Relaxed surfaces of Bi2Hf2Ta4Na (Amm2)

Miller indices refer to the conventional cell with roughly a = 3.5 Å, b = 3.5 Å, c = 32.3 Å. A slab's termination, or an adsorbate's site, needn't be the most stable one. Unless it was free, the lattice is the bulk crystal's, which may come from another functional.

A (001) slab (2 Bi, 2 Hf, 1 Na and 4 Ta atoms), relaxed in r2SCAN with the first 3 atoms held:
9
Lattice="3.5256 0 0 0 3.5361 0 0 0 28.4945" pbc="T T F"
Ta 1.763 1.768 12.367
Ta 0 0 13.92
Ta 1.763 1.768 15.417
Bi 0 0 7.503
Hf 1.763 1.768 9.291
Ta 0 0 10.877
Hf 0 0 16.995
Bi 1.763 1.768 18.761
Na 0 0 20.903

A (001) slab (4 Bi, 4 Hf, 2 Na and 8 Ta atoms), relaxed in r2SCAN with the first 10 atoms held:
18
Lattice="4.9934 0 0 0.0149 4.9934 0 0 0 31.2145" pbc="T T F"
Hf 3.749 1.248 12.016
Hf 1.26 3.745 12.016
Ta 1.252 1.248 13.594
Ta 3.756 3.745 13.594
Ta 3.749 1.248 15.087
Ta 1.26 3.745 15.087
Ta 1.252 1.248 16.64
Ta 3.756 3.745 16.64
Ta 3.749 1.248 18.137
Ta 1.26 3.745 18.137
Na 0 0 7.684
Bi 1.274 1.27 10.203
Bi 3.734 3.723 10.203
Hf 1.252 1.248 19.708
Hf 3.756 3.745 19.715
Bi 3.749 1.248 21.55
Bi 1.26 3.745 21.55
Na 3.756 3.745 23.576
